Relaxed surfaces of NiB4 (R-3m)

Miller indices refer to the conventional cell with roughly a = 2.9 Å, c = 15.2 Å. A slab's termination, or an adsorbate's site, needn't be the most stable one. Unless it was free, the lattice is the bulk crystal's, which may come from another functional.

A (11-23) slab with CO added as an adsorbate (B48CNi12O), relaxed in RPBE with the first 35 atoms held:
62
Lattice="6.7475 0 0 0.4163 7.9021 0 0 0 22.4045" pbc="T T F"
Ni 0.427 7.794 6.005
B 2.305 7.508 6.242
B 1.668 1.314 6.374
B 2.979 2.335 6.4
B 5.103 4.94 6.403
B 3.89 3.697 6.481
B 6.271 6.058 6.48
B 3.189 0.527 6.645
B 6.715 4.497 6.883
Ni 4.851 1.708 7.232
Ni 1.587 5.79 7.178
B 0.141 1.281 7.348
B 3.632 5.09 7.497
B 3.261 6.903 7.648
B 6.423 3 7.75
B 4.944 6.11 7.917
B 1.368 2.222 8.037
B 4.13 0.004 8.112
B 0.996 3.986 8.153
Ni 3.013 3.4 8.505
Ni 6.53 7.418 8.501
B 4.981 2.884 8.906
B 1.787 6.867 8.909
B 0.952 0.764 9.141
B 4.506 4.725 9.159
B 6.221 3.923 9.377
B 3.058 7.87 9.393
B 2.232 1.782 9.596
B 5.757 5.763 9.604
Ni 4.255 1.169 9.914
Ni 1.01 5.211 9.991
B 6.255 0.617 10.301
B 3.033 4.599 10.308
B 5.791 2.457 10.528
B 2.623 6.413 10.511
B 0.762 1.655 10.736
B 4.316 5.621 10.76
B 0.294 3.488 11.004
B 3.886 7.42 10.996
Ni 2.274 2.967 11.399
Ni 5.895 6.899 11.407
B 4.323 2.376 11.755
B 1.13 6.374 11.782
B 3.902 4.161 11.859
B 0.323 0.271 11.97
B 5.589 3.394 12.141
B 2.408 7.385 12.247
B 1.621 1.293 12.395
B 5.124 5.117 12.52
Ni 3.664 0.588 12.716
Ni 0.415 4.666 12.673
B 2.073 5.842 13.238
B 5.748 0.292 13.333
B 5.202 2.024 13.285
B 1.37 2.667 13.428
B 0.173 1.403 13.501
B 2.282 4.037 13.491
B 3.596 5.066 13.513
B 3.377 6.772 13.655
Ni 5.256 6.486 13.886
C 4.759 2.431 14.683
O 4.556 2.584 15.806

A (11-23) slab with CO added as an adsorbate (B48CNi12O), relaxed in RPBE with the first 35 atoms held:
62
Lattice="6.7475 0 0 0.4163 7.9021 0 0 0 22.4045" pbc="T T F"
Ni 0.427 7.794 6.005
B 2.305 7.508 6.242
B 1.668 1.314 6.374
B 2.979 2.335 6.4
B 5.103 4.94 6.403
B 3.89 3.697 6.481
B 6.271 6.058 6.48
B 3.189 0.527 6.645
B 6.715 4.497 6.883
Ni 4.851 1.708 7.232
Ni 1.587 5.79 7.178
B 0.141 1.281 7.348
B 3.632 5.09 7.497
B 3.261 6.903 7.648
B 6.423 3 7.75
B 4.944 6.11 7.917
B 1.368 2.222 8.037
B 4.13 0.004 8.112
B 0.996 3.986 8.153
Ni 3.013 3.4 8.505
Ni 6.53 7.418 8.501
B 4.981 2.884 8.906
B 1.787 6.867 8.909
B 0.952 0.764 9.141
B 4.506 4.725 9.159
B 6.221 3.923 9.377
B 3.058 7.87 9.393
B 2.232 1.782 9.596
B 5.757 5.763 9.604
Ni 4.255 1.169 9.914
Ni 1.01 5.211 9.991
B 6.255 0.617 10.301
B 3.033 4.599 10.308
B 5.791 2.457 10.528
B 2.623 6.413 10.511
B 0.761 1.656 10.742
B 4.315 5.617 10.76
B 0.284 3.5 11.004
B 3.895 7.412 10.99
Ni 2.255 2.979 11.395
Ni 5.896 6.858 11.465
B 4.269 2.4 11.761
B 1.141 6.375 11.785
B 3.891 4.162 11.868
B 0.32 0.275 11.984
B 5.595 3.377 12.155
B 2.418 7.384 12.263
B 1.63 1.298 12.402
B 5.113 5.11 12.545
Ni 3.688 0.574 12.709
Ni 0.401 4.69 12.688
B 5.291 1.88 13.029
B 2.084 5.859 13.267
B 5.74 0.306 13.39
B 1.368 2.691 13.417
B 0.148 1.45 13.476
B 2.279 4.053 13.506
B 3.599 5.072 13.506
B 3.384 6.777 13.642
Ni 5.299 6.444 14.031
C 5.647 6.68 15.793
O 5.847 6.842 16.916

A (10-11) slab with C added as an adsorbate (B24CNi6), relaxed in RPBE with the first 16 atoms held:
31
Lattice="1.4615 5.1288 0 -5.846 0 0 0 0 20.2208" pbc="T T F"
B -2.923 3.719 5.761
B 0 3.719 5.761
B -2.923 2.106 6.097
B 0 2.106 6.097
Ni -4.385 5.096 6.341
Ni -1.462 5.096 6.341
B -4.385 3.057 6.656
B -1.462 3.057 6.656
B -4.385 1.37 6.891
B -1.462 1.37 6.891
B -4.385 4.146 8.218
B -1.462 4.146 8.218
B -4.385 2.481 8.565
B -1.462 2.481 8.565
Ni -4.385 0.416 8.86
Ni -1.462 0.416 8.86
B -2.933 3.454 9.173
B 0.02 3.497 9.175
B -2.929 1.824 9.453
B -0.002 1.816 9.516
B 0.092 4.416 10.814
B -2.908 2.876 10.94
Ni -2.858 0.746 11.206
Ni 0.086 0.891 11.378
B -1.469 2.136 11.657
B 0.043 2.954 11.745
B -4.26 3.874 11.724
B -1.483 3.807 11.751
B -4.243 2.297 12.2
B -2.796 4.669 12.523
C -4.158 0.965 12.781

A (10-11) slab with C added as an adsorbate (B24CNi6), relaxed in RPBE with the first 16 atoms held:
31
Lattice="1.4615 5.1288 0 -5.846 0 0 0 0 20.2208" pbc="T T F"
B -2.923 3.719 5.761
B 0 3.719 5.761
B -2.923 2.106 6.097
B 0 2.106 6.097
Ni -4.385 5.096 6.341
Ni -1.462 5.096 6.341
B -4.385 3.057 6.656
B -1.462 3.057 6.656
B -4.385 1.37 6.891
B -1.462 1.37 6.891
B -4.385 4.146 8.218
B -1.462 4.146 8.218
B -4.385 2.481 8.565
B -1.462 2.481 8.565
Ni -4.385 0.416 8.86
Ni -1.462 0.416 8.86
B 0.004 3.489 9.072
B -2.915 3.479 9.235
B -2.948 1.815 9.471
B 0.015 1.859 9.558
B -0.024 4.392 10.755
B -2.957 4.468 10.938
Ni -0.113 0.697 11.145
B -2.925 2.81 11.079
Ni -2.919 0.735 11.157
B -0.012 2.773 11.288
B -1.443 3.803 11.696
B -4.361 3.769 11.753
B -1.629 1.988 12.058
C -0.838 2.912 12.96
B 0.548 3.359 13.002

A (10-11) slab with C added as an adsorbate (B24CNi6), relaxed in RPBE with the first 16 atoms held:
31
Lattice="1.4615 5.1288 0 -5.846 0 0 0 0 20.2208" pbc="T T F"
B -2.923 3.719 5.761
B 0 3.719 5.761
B -2.923 2.106 6.097
B 0 2.106 6.097
Ni -4.385 5.096 6.341
Ni -1.462 5.096 6.341
B -4.385 3.057 6.656
B -1.462 3.057 6.656
B -4.385 1.37 6.891
B -1.462 1.37 6.891
B -4.385 4.146 8.218
B -1.462 4.146 8.218
B -4.385 2.481 8.565
B -1.462 2.481 8.565
Ni -4.385 0.416 8.86
Ni -1.462 0.416 8.86
B -0.001 3.482 9.088
B -2.93 3.482 9.236
B -2.898 1.815 9.47
B -0.013 1.854 9.554
B 0.02 4.449 10.767
B -2.877 4.467 10.916
B -2.908 2.815 11.072
Ni 0.087 0.726 11.174
Ni -2.883 0.752 11.17
B 0.008 2.807 11.223
B -4.401 3.811 11.677
B -1.478 3.799 11.748
B -4.207 2.005 12.036
C -5.004 2.916 12.943
B -0.535 3.381 12.985

A (11-23) slab with C added as an adsorbate (B48CNi12), relaxed in RPBE with the first 35 atoms held:
61
Lattice="6.7475 0 0 0.4163 7.9021 0 0 0 22.4045" pbc="T T F"
Ni 0.427 7.794 6.005
B 2.305 7.508 6.242
B 1.668 1.314 6.374
B 2.979 2.335 6.4
B 5.103 4.94 6.403
B 3.89 3.697 6.481
B 6.271 6.058 6.48
B 3.189 0.527 6.645
B 6.715 4.497 6.883
Ni 4.851 1.708 7.232
Ni 1.587 5.79 7.178
B 0.141 1.281 7.348
B 3.632 5.09 7.497
B 3.261 6.903 7.648
B 6.423 3 7.75
B 4.944 6.11 7.917
B 1.368 2.222 8.037
B 4.13 0.004 8.112
B 0.996 3.986 8.153
Ni 3.013 3.4 8.505
Ni 6.53 7.418 8.501
B 4.981 2.884 8.906
B 1.787 6.867 8.909
B 0.952 0.764 9.141
B 4.506 4.725 9.159
B 6.221 3.923 9.377
B 3.058 7.87 9.393
B 2.232 1.782 9.596
B 5.757 5.763 9.604
Ni 4.255 1.169 9.914
Ni 1.01 5.211 9.991
B 6.255 0.617 10.301
B 3.033 4.599 10.308
B 5.791 2.457 10.528
B 2.623 6.413 10.511
B 0.759 1.662 10.751
B 4.302 5.622 10.762
B 0.271 3.509 10.96
B 3.892 7.426 11.006
Ni 2.244 2.955 11.372
Ni 5.897 6.867 11.429
B 4.269 2.327 11.789
B 1.136 6.361 11.808
B 0.343 0.264 11.909
B 3.85 4.118 11.937
B 5.575 3.386 12.118
B 2.433 7.378 12.237
B 1.648 1.267 12.451
B 5.08 5.151 12.47
Ni 0.358 4.673 12.705
Ni 3.729 0.559 12.806
B 2.065 5.865 13.25
B 5.228 1.98 13.279
B 5.752 0.184 13.379
B 2.346 4.008 13.415
B 0.214 1.286 13.483
B 1.229 2.75 13.515
B 3.588 5.073 13.546
C 6.378 2.867 13.63
B 3.347 6.778 13.716
Ni 5.229 6.438 13.909

A (11-23) slab with C added as an adsorbate (B48CNi12), relaxed in RPBE with the first 35 atoms held:
61
Lattice="6.7475 0 0 0.4163 7.9021 0 0 0 22.4045" pbc="T T F"
Ni 0.427 7.794 6.005
B 2.305 7.508 6.242
B 1.668 1.314 6.374
B 2.979 2.335 6.4
B 5.103 4.94 6.403
B 3.89 3.697 6.481
B 6.271 6.058 6.48
B 3.189 0.527 6.645
B 6.715 4.497 6.883
Ni 4.851 1.708 7.232
Ni 1.587 5.79 7.178
B 0.141 1.281 7.348
B 3.632 5.09 7.497
B 3.261 6.903 7.648
B 6.423 3 7.75
B 4.944 6.11 7.917
B 1.368 2.222 8.037
B 4.13 0.004 8.112
B 0.996 3.986 8.153
Ni 3.013 3.4 8.505
Ni 6.53 7.418 8.501
B 4.981 2.884 8.906
B 1.787 6.867 8.909
B 0.952 0.764 9.141
B 4.506 4.725 9.159
B 6.221 3.923 9.377
B 3.058 7.87 9.393
B 2.232 1.782 9.596
B 5.757 5.763 9.604
Ni 4.255 1.169 9.914
Ni 1.01 5.211 9.991
B 6.255 0.617 10.301
B 3.033 4.599 10.308
B 5.791 2.457 10.528
B 2.623 6.413 10.511
B 0.767 1.647 10.747
B 4.32 5.611 10.772
B 0.302 3.493 10.996
B 3.864 7.423 11.013
Ni 2.255 2.945 11.431
Ni 5.884 6.864 11.353
B 4.285 2.412 11.709
B 3.878 4.168 11.868
B 0.275 0.29 11.961
B 1.101 6.383 11.959
B 5.616 3.348 12.119
B 2.437 7.363 12.238
B 1.498 1.283 12.51
B 5.153 5.06 12.488
Ni 3.561 0.73 12.667
Ni 0.432 4.611 12.738
B 5.281 1.816 12.931
B 1.361 2.746 13.422
B 2.149 5.935 13.371
B 6.75 1.36 13.521
B 2.363 4.086 13.498
B 3.7 5.057 13.53
Ni 5.51 6.314 13.878
B 3.424 6.87 13.967
B 5.405 0.53 14.199
C 4.48 7.834 14.461

A (11-23) slab with C added as an adsorbate (B48CNi12), relaxed in RPBE with the first 35 atoms held:
61
Lattice="6.7475 0 0 0.4163 7.9021 0 0 0 22.4045" pbc="T T F"
Ni 0.427 7.794 6.005
B 2.305 7.508 6.242
B 1.668 1.314 6.374
B 2.979 2.335 6.4
B 5.103 4.94 6.403
B 3.89 3.697 6.481
B 6.271 6.058 6.48
B 3.189 0.527 6.645
B 6.715 4.497 6.883
Ni 4.851 1.708 7.232
Ni 1.587 5.79 7.178
B 0.141 1.281 7.348
B 3.632 5.09 7.497
B 3.261 6.903 7.648
B 6.423 3 7.75
B 4.944 6.11 7.917
B 1.368 2.222 8.037
B 4.13 0.004 8.112
B 0.996 3.986 8.153
Ni 3.013 3.4 8.505
Ni 6.53 7.418 8.501
B 4.981 2.884 8.906
B 1.787 6.867 8.909
B 0.952 0.764 9.141
B 4.506 4.725 9.159
B 6.221 3.923 9.377
B 3.058 7.87 9.393
B 2.232 1.782 9.596
B 5.757 5.763 9.604
Ni 4.255 1.169 9.914
Ni 1.01 5.211 9.991
B 6.255 0.617 10.301
B 3.033 4.599 10.308
B 5.791 2.457 10.528
B 2.623 6.413 10.511
B 0.727 1.673 10.816
B 4.302 5.624 10.774
B 0.291 3.484 11.026
B 3.902 7.425 10.982
Ni 2.279 2.932 11.393
Ni 5.904 6.831 11.364
B 4.29 2.415 11.699
B 1.165 6.378 11.762
B 3.912 4.18 11.909
B 0.254 0.247 11.965
B 5.59 3.368 12.214
B 2.422 7.378 12.23
B 5.224 5.118 12.531
Ni 3.561 0.707 12.634
B 1.514 1.291 12.612
Ni 0.471 4.711 12.647
B 5.258 1.855 13.033
B 5.476 0.188 13.171
B 2.493 4.221 13.186
B 2.128 5.952 13.296
B 3.711 5.245 13.477
B 3.392 6.916 13.694
B 6.674 1.018 13.76
B 1.803 2.923 13.76
Ni 5.286 6.417 13.98
C 1.136 1.739 14.131
